Relaxed structures from a DFT study of these cases, among others:
- the (210) surface of TiSi (Pnma)
- the (101) surface of TiSi (Pnma)
- the (111) surface of TiSi (Pnma)
- the (110) surface of TiSi (Pnma)
- the (001) surface of TiSi (Pnma)
- the (010) surface of TiSi (Pnma)
- the (100) surface of TiSi (Pnma)
- the (011) surface of TiSi (Pnma)

They can include metastable forms and reference structures, such as a clean host or a free molecule. Learned potentials proposed many of the starting structures, and made any amorphous part.

A slab (8 Si and 10 Ti atoms), relaxed in rev-vdW-DF2 with the first 4 atoms held:
18
Lattice="3.6318 0 0 0 4.9941 0 0 0 28" pbc="T T F"
Si 0.908 4.261 11.666
Ti 0.908 1.855 12.52
Ti 2.724 4.352 13.486
Si 2.724 1.764 14.341
Ti 0.908 1.675 6.15
Ti 2.724 4.379 6.989
Si 2.724 1.772 7.836
Si 0.908 3.237 8.367
Ti 0.908 0.643 9.264
Ti 2.724 3.149 10.215
Si 2.724 0.737 11.084
Si 0.908 3.234 14.922
Ti 0.908 0.652 15.791
Ti 2.724 3.141 16.742
Si 2.724 0.74 17.64
Si 0.907 4.269 18.17
Ti 0.909 1.882 19.017
Ti 2.722 4.173 19.857

A slab (8 Si and 8 Ti atoms), relaxed in rev-vdW-DF2 with the first 4 atoms held:
16
Lattice="3.6318 0 0 0 4.9941 0 0 0 26" pbc="T T F"
Si 0.908 4.261 10.699
Ti 0.908 1.855 11.554
Ti 2.724 4.352 12.52
Si 2.724 1.764 13.374
Ti 2.724 4.423 6.323
Si 2.724 1.864 6.64
Si 0.908 3.177 7.448
Ti 0.908 0.61 8.282
Ti 2.724 3.139 9.258
Si 2.724 0.723 10.101
Si 0.908 3.22 13.973
Ti 0.908 0.642 14.816
Ti 2.724 3.107 15.792
Si 2.724 0.68 16.625
Si 0.908 4.362 17.435
Ti 0.908 1.926 17.751

A slab (10 Si and 8 Ti atoms), relaxed in rev-vdW-DF2 with the first 4 atoms held:
18
Lattice="3.6318 0 0 0 4.9941 0 0 0 27" pbc="T T F"
Ti 2.724 3.139 11.666
Si 2.724 0.733 12.52
Si 0.908 4.261 13.105
Ti 0.908 1.855 13.96
Si 2.724 0.648 6.017
Si 0.908 4.175 6.408
Ti 0.908 1.815 7.477
Ti 2.724 4.375 8.449
Si 2.724 1.785 9.257
Si 0.908 3.229 9.851
Ti 0.908 0.642 10.684
Ti 2.724 4.347 14.94
Si 2.724 1.759 15.774
Si 0.908 3.202 16.368
Ti 0.908 0.61 17.175
Ti 2.723 3.169 18.148
Si 2.724 0.809 19.216
Si 0.907 4.336 19.608

A slab (8 Si and 8 Ti atoms), relaxed in rev-vdW-DF2 with the first 4 atoms held:
16
Lattice="3.6318 0 0 0 4.9941 0 0 0 26" pbc="T T F"
Ti 2.724 3.139 11.081
Si 2.724 0.733 11.935
Si 0.908 4.261 12.52
Ti 0.908 1.855 13.374
Si 0.908 4.307 6.01
Ti 0.908 1.808 6.888
Ti 2.724 4.375 7.815
Si 2.724 1.775 8.652
Si 0.908 3.229 9.244
Ti 0.908 0.645 10.114
Ti 2.724 4.349 14.341
Si 2.724 1.765 15.211
Si 0.908 3.22 15.803
Ti 0.907 0.619 16.641
Ti 2.724 3.188 17.567
Si 2.723 0.689 18.446

A slab (12 Si and 12 Ti atoms), relaxed in rev-vdW-DF2 with the first 4 atoms held:
24
Lattice="3.6318 0 0 0 6.5201 0 0 0 27" pbc="T T F"
Ti 0.908 5.373 12.369
Si 2.724 3.553 12.46
Si 2.724 0.292 13.491
Ti 0.908 2.113 13.582
Si 0.908 3.067 5.887
Ti 2.723 1.147 6.223
Si 2.724 3.568 7.364
Ti 0.908 5.422 7.389
Si 2.724 0.298 8.537
Ti 0.908 2.118 8.562
Ti 2.724 4.396 9.838
Si 0.908 6.23 9.971
Si 0.908 2.97 10.983
Ti 2.724 1.15 11.098
Ti 2.724 4.41 14.853
Si 0.908 6.23 14.968
Si 0.908 2.97 15.98
Ti 2.724 1.136 16.113
Si 2.724 3.558 17.414
Ti 0.908 5.378 17.389
Si 2.724 0.308 18.587
Ti 0.908 2.162 18.562
Ti 2.724 4.407 19.728
Si 0.908 6.327 20.064

A slab (12 Si and 12 Ti atoms), relaxed in rev-vdW-DF2 with the first 4 atoms held:
24
Lattice="3.6318 0 0 0 6.5201 0 0 0 27" pbc="T T F"
Si 0.908 2.968 12.116
Ti 2.724 1.147 12.207
Ti 0.908 5.373 13.491
Si 2.724 3.553 13.582
Si 0.907 6.347 6.041
Ti 2.723 4.648 6.165
Si 0.908 2.983 6.94
Ti 2.723 1.124 7.264
Ti 0.908 5.37 8.512
Si 2.723 3.55 8.56
Si 2.724 0.294 9.645
Ti 0.908 2.118 9.669
Ti 2.724 4.41 10.993
Si 0.908 6.23 11.095
Si 2.724 0.291 14.603
Ti 0.908 2.111 14.705
Ti 2.723 4.403 16.028
Si 0.907 6.227 16.053
Si 0.907 2.972 17.138
Ti 2.723 1.151 17.186
Ti 0.907 5.398 18.435
Si 2.723 3.539 18.758
Ti 0.907 1.874 19.533
Si 2.723 0.175 19.657

A slab (16 Si and 14 Ti atoms), relaxed in rev-vdW-DF2 with the first 6 atoms held:
30
Lattice="3.6318 0 0 0 8.213 0 0 0 27" pbc="T T F"
Si 0.908 4.424 11.5
Ti 2.724 6.248 11.515
Ti 2.724 2.923 12.535
Ti 0.908 0.321 12.91
Ti 0.908 5.209 13.929
Si 2.724 7.033 13.945
Si 2.724 1.07 5.942
Si 0.908 4.663 6.179
Ti 0.908 7.339 6.179
Si 2.724 5.869 7.149
Si 0.908 1.388 7.469
Ti 2.724 3.225 7.572
Ti 2.724 8.062 8.56
Ti 0.908 5.502 8.947
Ti 0.908 2.17 9.926
Si 2.724 4.003 9.979
Si 0.908 7.639 10.334
Si 2.724 0.785 11.134
Si 0.908 2.459 14.311
Si 2.724 3.818 15.11
Ti 2.724 1.074 15.519
Si 0.908 7.454 15.465
Ti 2.724 5.955 16.498
Ti 0.908 3.395 16.884
Ti 0.908 0.019 17.872
Si 2.724 1.856 17.976
Si 0.908 5.588 18.296
Ti 2.724 4.119 19.266
Si 2.724 6.794 19.265
Si 0.908 2.174 19.503

A slab (14 Si and 12 Ti atoms), relaxed in rev-vdW-DF2 with the first 6 atoms held:
26
Lattice="3.6318 0 0 0 8.213 0 0 0 26" pbc="T T F"
Si 0.908 4.424 11.129
Ti 2.724 6.248 11.144
Ti 2.724 2.923 12.164
Ti 0.908 0.321 12.539
Ti 0.908 5.209 13.558
Si 2.724 7.033 13.574
Si 0.909 4.648 5.98
Si 2.725 5.999 6.645
Si 0.908 1.342 7.116
Ti 2.723 3.149 7.231
Ti 2.724 8.141 8.16
Ti 0.908 5.446 8.559
Ti 0.908 2.176 9.6
Si 2.724 3.999 9.61
Si 0.908 7.631 9.908
Si 2.724 0.765 10.757
Si 0.908 2.479 13.945
Si 2.724 3.826 14.794
Ti 2.724 1.068 15.102
Si 0.908 7.458 15.093
Ti 2.724 6.011 16.144
Ti 0.908 3.316 16.543
Ti 0.909 0.096 17.471
Si 2.725 1.902 17.586
Si 0.907 5.458 18.057
Si 2.724 6.809 18.723

A slab (16 Si and 16 Ti atoms), relaxed in rev-vdW-DF2 with the first 6 atoms held:
32
Lattice="3.6318 0 0 0 8.213 0 0 0 29" pbc="T T F"
Ti 0.908 2.172 12.75
Si 2.724 3.997 12.766
Si 0.908 7.639 13.121
Si 2.724 0.782 13.929
Si 0.908 4.424 14.285
Ti 2.724 6.248 14.301
Si 2.723 2.698 6.028
Si 0.907 6.62 6.276
Ti 2.723 0.182 6.425
Ti 2.723 5.086 7.293
Ti 0.907 2.445 7.781
Si 2.723 0.972 8.823
Ti 0.907 7.374 8.79
Si 0.907 4.628 9.091
Si 2.723 5.953 9.94
Si 0.907 1.391 10.336
Ti 2.723 3.223 10.335
Ti 2.724 8.09 11.352
Ti 0.908 5.492 11.719
Ti 2.724 2.928 15.332
Ti 0.908 0.331 15.699
Ti 0.908 5.199 16.715
Si 2.724 7.03 16.715
Si 0.908 2.468 17.111
Si 2.724 3.794 17.959
Si 0.908 7.45 18.228
Ti 2.724 1.047 18.262
Ti 2.723 5.977 19.269
Ti 0.908 3.338 19.758
Ti 0.908 0.03 20.625
Si 2.723 1.804 20.774
Si 0.908 5.726 21.021

A slab (14 Si and 16 Ti atoms), relaxed in rev-vdW-DF2 with the first 6 atoms held:
30
Lattice="3.6318 0 0 0 8.213 0 0 0 28" pbc="T T F"
Ti 0.908 2.172 12.395
Si 2.724 3.997 12.41
Si 0.908 7.639 12.766
Si 2.724 0.782 13.574
Si 0.908 4.424 13.929
Ti 2.724 6.248 13.945
Si 0.908 6.557 5.905
Ti 2.724 0.058 6.154
Ti 2.724 5.127 7.025
Ti 0.908 2.427 7.408
Si 2.724 1.004 8.446
Ti 0.908 7.357 8.426
Si 0.908 4.599 8.745
Si 2.724 5.951 9.601
Si 0.908 1.39 9.963
Ti 2.724 3.218 9.968
Ti 2.724 8.094 11.005
Ti 0.908 5.493 11.373
Ti 2.724 2.927 14.966
Ti 0.908 0.327 15.334
Ti 0.908 5.203 16.371
Si 2.724 7.031 16.377
Si 0.908 2.47 16.738
Si 2.724 3.822 17.594
Ti 2.724 1.064 17.914
Si 0.908 7.416 17.893
Ti 2.724 5.992 18.931
Ti 0.908 3.294 19.314
Ti 0.908 0.152 20.185
Si 2.724 1.865 20.435

A slab (12 Si and 14 Ti atoms), relaxed in rev-vdW-DF2 with the first 6 atoms held:
26
Lattice="3.6318 0 0 0 8.213 0 0 0 26" pbc="T T F"
Ti 0.908 2.172 11.359
Si 2.724 3.997 11.375
Si 0.908 7.639 11.731
Si 2.724 0.782 12.539
Si 0.908 4.424 12.894
Ti 2.724 6.248 12.91
Ti 2.724 4.804 6.152
Ti 0.908 2.615 6.451
Si 2.724 0.964 7.219
Ti 0.908 7.309 7.487
Si 0.908 4.648 7.84
Si 2.724 5.952 8.609
Si 0.908 1.394 8.872
Ti 2.724 3.204 8.936
Ti 2.724 8.123 9.938
Ti 0.908 5.501 10.367
Ti 2.724 2.92 13.902
Ti 0.908 0.297 14.331
Ti 0.908 5.216 15.333
Si 2.724 7.025 15.397
Si 0.908 2.469 15.66
Si 2.724 3.771 16.43
Ti 2.724 1.111 16.781
Si 0.908 7.455 17.051
Ti 2.724 5.804 17.819
Ti 0.908 3.616 18.119

A slab (12 Si and 14 Ti atoms, net moment 2.8 μB), relaxed in rev-vdW-DF2 with the first 6 atoms held:
26
Lattice="3.6318 0 0 0 8.213 0 0 0 26" pbc="T T F"
Ti 0.908 2.172 11.359
Si 2.724 3.997 11.375
Si 0.908 7.639 11.731
Si 2.724 0.782 12.539
Si 0.908 4.424 12.894
Ti 2.724 6.248 12.91
Ti 2.724 4.821 6.158
Ti 0.908 2.616 6.445
Si 2.724 0.961 7.216
Ti 0.908 7.303 7.478
Si 0.908 4.642 7.848
Si 2.724 5.953 8.611
Si 0.908 1.392 8.869
Ti 2.724 3.201 8.939
Ti 2.724 8.122 9.938
Ti 0.908 5.5 10.368
Ti 2.724 2.92 13.901
Ti 0.908 0.298 14.331
Ti 0.908 5.219 15.33
Si 2.724 7.028 15.4
Si 0.908 2.467 15.658
Si 2.724 3.778 16.421
Ti 2.724 1.117 16.79
Si 0.908 7.459 17.055
Ti 2.724 5.803 17.825
Ti 0.908 3.599 18.112

A slab (16 Si and 16 Ti atoms), relaxed in rev-vdW-DF2 with the first 6 atoms held:
32
Lattice="3.6318 0 0 0 8.213 0 0 0 29" pbc="T T F"
Si 0.908 1.387 12.519
Ti 2.724 3.212 12.535
Ti 2.724 8.099 13.554
Ti 0.908 5.497 13.929
Ti 0.908 2.172 14.949
Si 2.724 3.997 14.964
Ti 0.908 7.685 6.266
Si 2.724 6.081 6.826
Si 0.908 1.738 7.175
Ti 0.908 4.357 7.245
Si 2.724 2.891 8.215
Ti 2.724 0.179 8.501
Si 0.908 6.579 8.596
Ti 2.724 5.061 9.588
Ti 0.908 2.465 9.967
Si 2.724 0.959 10.978
Ti 0.908 7.348 11.011
Si 0.908 4.602 11.365
Si 2.724 5.952 12.172
Si 0.908 7.645 15.312
Si 2.724 0.782 16.119
Si 0.908 4.424 16.505
Ti 2.724 6.249 16.473
Ti 2.724 2.919 17.516
Ti 0.908 0.322 17.896
Si 2.724 7.018 18.887
Ti 0.908 5.205 18.982
Si 0.908 2.493 19.268
Ti 2.724 1.027 20.239
Si 2.724 3.646 20.308
Si 0.908 7.516 20.657
Ti 2.724 5.912 21.217

A slab (16 Si and 16 Ti atoms), relaxed in rev-vdW-DF2 with the first 8 atoms held:
32
Lattice="4.9941 0 0 0 6.5201 0 0 0 26" pbc="T T F"
Si 3.23 0.292 11.448
Ti 0.642 1.147 11.448
Si 4.261 3.553 11.448
Ti 1.855 4.407 11.448
Ti 3.139 2.113 13.264
Si 0.733 2.968 13.264
Ti 4.352 5.373 13.264
Si 1.764 6.228 13.264
Si 0.555 3.013 5.887
Si 1.942 6.273 5.887
Ti 3.066 2.141 6.164
Ti 4.426 5.401 6.165
Si 3.208 0.292 7.836
Ti 0.622 1.156 7.766
Si 4.283 3.552 7.836
Ti 1.876 4.415 7.766
Ti 3.146 2.111 9.637
Si 0.742 2.968 9.629
Ti 4.345 5.371 9.637
Si 1.755 6.228 9.629
Si 3.239 0.292 15.082
Ti 0.649 1.149 15.074
Si 4.252 3.552 15.082
Ti 1.848 4.409 15.074
Ti 3.119 2.104 16.945
Si 0.712 2.968 16.875
Ti 4.373 5.365 16.945
Si 1.786 6.228 16.875
Ti 0.569 1.119 18.547
Ti 1.929 4.379 18.547
Si 3.053 0.247 18.824
Si 4.44 3.507 18.824

A slab (18 Si and 16 Ti atoms), relaxed in rev-vdW-DF2 with the first 6 atoms held:
34
Lattice="4.9941 0 0 0 7.4634 0 0 0 26" pbc="T T F"
Ti 0.642 1.743 11.46
Ti 4.352 6.319 11.93
Si 1.764 7.065 12.346
Si 4.261 3.845 12.63
Ti 1.855 4.591 13.046
Ti 3.139 1.704 13.516
Si 1.885 3.229 6
Si 4.277 0.012 6.242
Ti 1.783 0.699 6.753
Ti 3.099 5.188 7.22
Si 0.645 5.918 7.389
Si 3.357 2.669 7.717
Ti 0.714 3.507 8.351
Ti 4.396 0.603 8.811
Si 1.813 1.384 9.179
Si 4.293 5.602 9.443
Ti 1.858 6.362 9.836
Ti 3.139 3.467 10.322
Si 0.734 4.229 10.771
Si 3.231 0.991 11.051
Si 0.734 2.457 13.924
Si 3.23 6.682 14.204
Ti 0.642 7.444 14.654
Ti 4.355 4.549 15.14
Si 1.796 5.309 15.533
Si 4.31 2.064 15.797
Ti 1.899 2.846 16.165
Ti 3.21 7.405 16.625
Si 0.859 0.78 17.259
Si 3.142 4.995 17.587
Ti 0.601 5.725 17.755
Ti 4.281 2.752 18.222
Si 1.781 3.438 18.734
Si 4.381 0.221 18.975

A slab (16 Si and 16 Ti atoms), relaxed in rev-vdW-DF2 with the first 6 atoms held:
32
Lattice="4.9941 0 0 0 7.4634 0 0 0 26" pbc="T T F"
Ti 0.642 1.743 11.175
Ti 4.352 6.319 11.645
Si 1.764 7.065 12.061
Si 4.261 3.845 12.346
Ti 1.855 4.591 12.761
Ti 3.139 1.704 13.232
Si 4.31 7.391 5.939
Ti 1.856 0.525 6.559
Ti 3.089 5.252 7.052
Si 0.645 5.833 7.108
Si 3.164 2.729 7.416
Ti 0.622 3.478 8.073
Ti 4.369 0.614 8.463
Si 1.783 1.38 8.895
Si 4.308 5.612 9.193
Ti 1.87 6.356 9.558
Ti 3.146 3.462 10.03
Si 0.743 4.219 10.495
Si 3.234 0.991 10.754
Si 0.737 2.456 13.652
Si 3.24 6.691 13.911
Ti 0.649 7.448 14.377
Ti 4.367 4.554 14.848
Si 1.811 5.298 15.213
Si 4.28 2.066 15.512
Ti 1.871 2.833 15.943
Ti 3.118 7.432 16.334
Si 0.667 0.718 16.991
Si 3.142 5.078 17.299
Ti 0.592 5.658 17.354
Ti 4.353 2.922 17.847
Si 1.813 3.519 18.467

A slab (16 Si and 18 Ti atoms), relaxed in rev-vdW-DF2 with the first 8 atoms held:
34
Lattice="4.9941 0 0 0 7.4634 0 0 0 27" pbc="T T F"
Ti 3.139 3.471 11.229
Si 0.733 4.217 11.645
Si 3.23 0.997 11.93
Ti 0.642 1.743 12.345
Ti 4.352 6.319 12.816
Si 1.764 7.065 13.231
Si 4.261 3.845 13.516
Ti 1.855 4.591 13.932
Ti 0.307 4.995 6.31
Ti 4.472 2.369 6.69
Si 1.93 3.115 6.666
Si 4.26 7.329 6.99
Ti 1.844 0.679 7.635
Ti 3.127 5.217 8.056
Si 0.723 6.019 8.49
Si 3.17 2.76 8.778
Ti 0.62 3.502 9.14
Ti 4.339 0.626 9.609
Si 1.751 1.371 10.078
Si 4.253 5.612 10.344
Ti 1.847 6.362 10.761
Ti 3.147 1.7 14.4
Si 0.741 2.45 14.817
Si 3.243 6.691 15.083
Ti 0.655 7.436 15.553
Ti 4.374 4.56 16.022
Si 1.824 5.302 16.383
Si 4.271 2.043 16.671
Ti 1.867 2.845 17.106
Ti 3.15 7.383 17.527
Si 0.734 0.733 18.171
Si 3.064 4.947 18.495
Ti 0.522 5.693 18.471
Ti 4.686 3.067 18.851

A slab (16 Si and 18 Ti atoms, net moment 2.9 μB), relaxed in rev-vdW-DF2 with the first 8 atoms held:
34
Lattice="4.9941 0 0 0 7.4634 0 0 0 27" pbc="T T F"
Ti 3.139 3.471 11.229
Si 0.733 4.217 11.645
Si 3.23 0.997 11.93
Ti 0.642 1.743 12.345
Ti 4.352 6.319 12.816
Si 1.764 7.065 13.232
Si 4.261 3.845 13.516
Ti 1.855 4.591 13.932
Ti 0.202 4.919 6.306
Ti 4.478 2.349 6.694
Si 1.952 3.129 6.662
Si 4.251 7.311 6.986
Ti 1.845 0.681 7.64
Ti 3.111 5.216 8.09
Si 0.715 6.016 8.467
Si 3.167 2.758 8.781
Ti 0.614 3.503 9.14
Ti 4.337 0.625 9.606
Si 1.748 1.37 10.079
Si 4.259 5.614 10.348
Ti 1.848 6.36 10.755
Ti 3.146 1.702 14.406
Si 0.735 2.448 14.814
Si 3.246 6.692 15.082
Ti 0.657 7.437 15.555
Ti 4.379 4.559 16.022
Si 1.827 5.304 16.38
Si 4.279 2.046 16.694
Ti 1.883 2.847 17.072
Ti 3.149 7.381 17.522
Si 0.743 0.751 18.176
Si 3.042 4.934 18.499
Ti 0.516 5.713 18.468
Ti 4.791 3.143 18.855

A slab (16 Si and 16 Ti atoms), relaxed in rev-vdW-DF2 with the first 8 atoms held:
32
Lattice="4.9941 0 0 0 7.4634 0 0 0 26" pbc="T T F"
Ti 3.139 3.471 10.759
Si 0.733 4.217 11.175
Si 3.23 0.997 11.46
Ti 0.642 1.743 11.875
Ti 4.352 6.319 12.346
Si 1.764 7.065 12.761
Si 4.261 3.845 13.046
Ti 1.855 4.591 13.462
Ti 4.463 2.308 6.278
Si 1.96 3.147 6.325
Si 4.25 7.314 6.56
Ti 1.863 0.657 7.21
Ti 3.129 5.185 7.647
Si 0.695 5.899 7.81
Si 3.182 2.739 8.334
Ti 0.619 3.478 8.684
Ti 4.35 0.598 9.164
Si 1.753 1.344 9.623
Si 4.301 5.607 9.857
Ti 1.87 6.338 10.265
Ti 3.124 1.724 13.955
Si 0.693 2.455 14.364
Si 3.241 6.718 14.598
Ti 0.644 0.001 15.057
Ti 4.375 4.584 15.537
Si 1.812 5.323 15.887
Si 4.299 2.163 16.411
Ti 1.865 2.877 16.574
Ti 3.131 7.405 17.011
Si 0.744 0.748 17.661
Si 3.033 4.915 17.896
Ti 0.53 5.754 17.943

A slab (16 Si and 20 Ti atoms), relaxed in rev-vdW-DF2 with the first 8 atoms held:
36
Lattice="6.175 0 0 0 6.5201 0 0 0 26" pbc="T T F"
Si 1.107 0.292 11.066
Si 4.195 2.968 11.066
Ti 6.17 4.407 11.874
Ti 3.083 5.373 11.874
Ti 5.189 1.147 12.588
Ti 2.102 2.113 12.588
Si 4.077 3.553 13.396
Si 0.99 6.228 13.396
Ti 1.971 4.394 6.146
Ti 5.063 5.389 6.147
Ti 0.907 1.095 6.81
Ti 3.995 2.164 6.81
Si 6.033 3.495 7.41
Si 2.946 6.285 7.409
Si 5.14 0.315 8.158
Si 2.053 2.945 8.157
Ti 4.065 4.406 8.902
Ti 0.978 5.374 8.902
Ti 3.061 1.135 9.65
Ti 6.149 2.125 9.651
Si 1.95 3.562 10.462
Si 5.037 6.218 10.463
Si 3.235 0.302 13.999
Si 0.147 2.958 14
Ti 2.123 4.395 14.811
Ti 5.211 5.385 14.812
Ti 1.119 1.146 15.56
Ti 4.206 2.114 15.56
Si 0.045 3.575 16.305
Si 3.132 6.205 16.303
Si 5.326 0.235 17.052
Si 2.239 3.025 17.053
Ti 4.277 4.357 17.651
Ti 1.19 5.425 17.651
Ti 3.209 1.13 18.315
Ti 0.125 2.126 18.316

A slab (20 Si and 20 Ti atoms), relaxed in rev-vdW-DF2 with the first 8 atoms held:
40
Lattice="6.175 0 0 0 6.5201 0 0 0 27" pbc="T T F"
Ti 3.053 1.147 11.874
Ti 6.141 2.113 11.874
Si 1.941 3.553 12.683
Si 5.029 6.228 12.683
Si 1.107 0.292 13.29
Si 4.195 2.968 13.29
Ti 6.17 4.407 14.098
Ti 3.083 5.373 14.098
Ti 5.021 1.196 6.327
Ti 1.933 2.064 6.328
Si 3.855 3.605 6.664
Si 0.768 6.175 6.664
Si 3.018 0.074 7.294
Si 6.105 3.186 7.294
Ti 1.941 4.387 8.262
Ti 5.028 5.393 8.262
Ti 0.931 1.169 8.895
Ti 4.018 2.091 8.895
Si 5.992 3.532 9.728
Si 2.905 6.248 9.728
Si 5.153 0.303 10.357
Si 2.065 2.957 10.357
Ti 4.038 4.411 11.152
Ti 0.951 5.37 11.153
Ti 5.185 1.15 14.82
Ti 2.097 2.109 14.82
Si 4.07 3.563 15.616
Si 0.982 6.217 15.616
Si 3.23 0.272 16.245
Si 0.143 2.987 16.245
Ti 2.117 4.428 17.078
Ti 5.204 5.351 17.077
Ti 1.107 1.127 17.71
Ti 4.194 2.132 17.71
Si 0.029 3.333 18.679
Si 3.117 6.446 18.679
Si 5.367 0.344 19.308
Si 2.279 2.915 19.309
Ti 4.201 4.455 19.645
Ti 1.114 5.323 19.645

A slab (20 Si and 16 Ti atoms), relaxed in rev-vdW-DF2 with the first 8 atoms held:
36
Lattice="6.175 0 0 0 6.5201 0 0 0 26" pbc="T T F"
Ti 3.053 1.147 11.066
Ti 6.141 2.113 11.066
Si 1.941 3.553 11.874
Si 5.029 6.228 11.874
Si 1.107 0.292 12.481
Si 4.195 2.968 12.481
Ti 6.17 4.407 13.29
Ti 3.083 5.373 13.29
Si 3.816 3.445 6.01
Si 0.728 6.336 6.01
Si 2.955 0.292 6.564
Si 6.043 2.968 6.564
Ti 1.908 4.404 7.396
Ti 4.996 5.377 7.396
Ti 0.907 1.163 8.167
Ti 3.994 2.097 8.167
Si 5.975 3.55 8.911
Si 2.888 6.231 8.911
Si 5.144 0.276 9.54
Si 2.057 2.984 9.54
Ti 4.041 4.419 10.357
Ti 0.954 5.361 10.357
Ti 5.182 1.159 13.999
Ti 2.095 2.101 13.998
Si 4.079 3.536 14.816
Si 0.991 6.244 14.816
Si 3.248 0.289 15.444
Si 0.161 2.97 15.444
Ti 2.142 4.423 16.188
Ti 5.229 5.357 16.188
Ti 1.14 1.143 16.96
Ti 4.229 2.116 16.958
Si 0.093 3.551 17.791
Si 3.181 6.229 17.792
Si 5.408 0.183 18.346
Si 2.32 3.075 18.345

A slab (20 Si and 20 Ti atoms), relaxed in rev-vdW-DF2 with the first 8 atoms held:
40
Lattice="6.175 0 0 0 6.5201 0 0 0 28" pbc="T T F"
Si 5.146 0.292 11.874
Si 2.059 2.968 11.874
Ti 4.034 4.407 12.683
Ti 0.947 5.373 12.683
Ti 3.053 1.147 13.396
Ti 6.141 2.113 13.396
Si 1.941 3.553 14.205
Si 5.029 6.228 14.205
Si 0.747 0.199 6.036
Si 3.835 3.061 6.036
Ti 5.894 4.46 6.896
Ti 2.808 5.321 6.895
Ti 4.963 1.161 7.512
Ti 1.876 2.098 7.512
Si 3.844 3.526 8.345
Si 0.757 6.254 8.345
Si 3.019 0.307 8.926
Si 6.107 2.952 8.925
Ti 1.898 4.411 9.731
Ti 4.985 5.369 9.731
Ti 0.922 1.156 10.465
Ti 4.01 2.105 10.466
Si 5.982 3.552 11.263
Si 2.895 6.228 11.263
Si 1.105 0.292 14.816
Si 4.192 2.968 14.817
Ti 6.165 4.415 15.614
Ti 3.077 5.364 15.614
Ti 5.188 1.15 16.349
Ti 2.101 2.109 16.349
Si 4.067 3.567 17.154
Si 0.979 6.212 17.154
Si 3.241 0.266 17.735
Si 0.154 2.994 17.735
Ti 2.122 4.421 18.567
Ti 5.21 5.359 18.568
Ti 1.19 1.198 19.184
Ti 4.279 2.06 19.183
Si 0.163 3.459 20.044
Si 3.25 6.321 20.044

A slab (18 Si and 20 Ti atoms), relaxed in rev-vdW-DF2 with the first 8 atoms held:
38
Lattice="3.6318 0 0 0 11.9279 0 0 0 26" pbc="T T F"
Si 2.724 5.645 10.896
Si 2.724 0.544 11.46
Ti 2.724 8.127 11.496
Ti 0.908 10.746 12.052
Ti 2.724 3.178 12.159
Ti 0.908 5.797 12.715
Si 0.908 1.452 12.751
Si 0.908 8.279 13.315
Si 2.724 4.238 5.863
Ti 2.724 11.315 6.241
Ti 0.908 2.41 6.713
Ti 2.723 6.819 6.759
Si 0.908 5.06 7.186
Ti 0.908 9.341 7.299
Si 0.908 11.837 7.852
Si 2.724 1.424 8.153
Ti 2.724 3.953 8.721
Si 2.724 8.316 8.74
Ti 0.908 6.56 9.295
Ti 2.724 10.926 9.434
Ti 0.908 1.61 9.976
Si 0.908 9.202 10.02
Si 0.908 4.098 10.563
Si 2.724 9.826 13.648
Ti 2.724 0.386 14.235
Si 2.724 4.722 14.191
Ti 0.908 2.998 14.777
Ti 2.724 7.364 14.916
Si 0.908 5.608 15.471
Ti 0.908 9.971 15.489
Si 0.908 0.572 16.058
Si 2.724 2.087 16.359
Ti 2.724 4.583 16.912
Si 2.724 8.864 17.025
Ti 0.909 7.106 17.452
Ti 2.724 11.515 17.498
Ti 0.908 2.608 17.971
Si 0.908 9.686 18.347

A slab (20 Si and 22 Ti atoms), relaxed in rev-vdW-DF2 with the first 8 atoms held:
42
Lattice="3.6318 0 0 0 11.9279 0 0 0 27" pbc="T T F"
Ti 2.724 10.924 11.567
Ti 0.908 1.615 12.123
Si 0.908 9.198 12.159
Si 0.908 4.097 12.723
Si 2.724 5.645 13.034
Si 2.724 0.544 13.598
Ti 2.724 8.127 13.634
Ti 0.908 10.746 14.19
Ti 2.724 2.626 6.267
Ti 0.908 10.3 6.305
Si 0.908 0.901 6.592
Ti 0.908 5.051 6.75
Si 0.908 7.665 6.996
Si 2.724 9.143 7.54
Ti 2.724 11.699 8.096
Si 2.724 4.142 8.204
Ti 0.908 2.392 8.728
Ti 2.724 6.752 8.832
Ti 0.908 9.334 9.364
Si 0.908 5.034 9.462
Si 0.908 11.831 9.962
Si 2.724 1.453 10.298
Ti 2.724 3.939 10.928
Si 2.724 8.299 10.859
Ti 0.908 6.575 11.466
Ti 2.724 3.167 14.29
Ti 0.908 5.803 14.828
Si 0.908 1.443 14.898
Si 0.908 8.289 15.458
Si 2.724 9.839 15.795
Si 2.724 4.708 16.295
Ti 2.724 0.407 16.393
Ti 0.908 2.989 16.925
Ti 2.724 7.349 17.028
Si 0.908 5.599 17.552
Ti 0.908 9.97 17.661
Si 0.908 0.598 18.217
Si 2.724 2.077 18.761
Ti 2.724 4.69 19.007
Si 2.724 8.84 19.165
Ti 0.908 7.115 19.489
Ti 2.724 11.369 19.452

A slab (20 Si and 18 Ti atoms), relaxed in rev-vdW-DF2 with the first 8 atoms held:
38
Lattice="3.6318 0 0 0 11.9279 0 0 0 26" pbc="T T F"
Ti 2.724 10.924 10.904
Ti 0.908 1.615 11.46
Si 0.908 9.198 11.496
Si 0.908 4.097 12.06
Si 2.724 5.645 12.371
Si 2.724 0.544 12.935
Ti 2.724 8.127 12.971
Ti 0.908 10.746 13.527
Si 0.908 0.967 6.215
Ti 0.908 5.371 6.234
Si 0.908 7.838 6.337
Si 2.724 9.284 6.733
Si 2.724 4.056 7.333
Ti 2.724 11.716 7.495
Ti 2.724 6.782 8.091
Ti 0.908 2.455 8.193
Ti 0.908 9.34 8.712
Si 0.908 5.077 8.778
Si 0.908 11.828 9.306
Si 2.724 1.44 9.662
Ti 2.724 3.952 10.222
Si 2.724 8.3 10.177
Ti 0.908 6.583 10.816
Ti 2.724 3.159 13.615
Ti 0.908 5.79 14.209
Si 0.908 1.442 14.254
Si 0.908 8.302 14.769
Si 2.724 9.842 15.125
Ti 2.724 0.402 15.718
Si 2.724 4.666 15.653
Ti 2.724 7.287 16.238
Ti 0.908 2.96 16.34
Ti 0.908 9.953 16.936
Si 0.908 5.685 17.097
Si 0.908 0.459 17.697
Si 2.724 1.904 18.095
Ti 2.724 4.371 18.197
Si 2.724 8.775 18.216
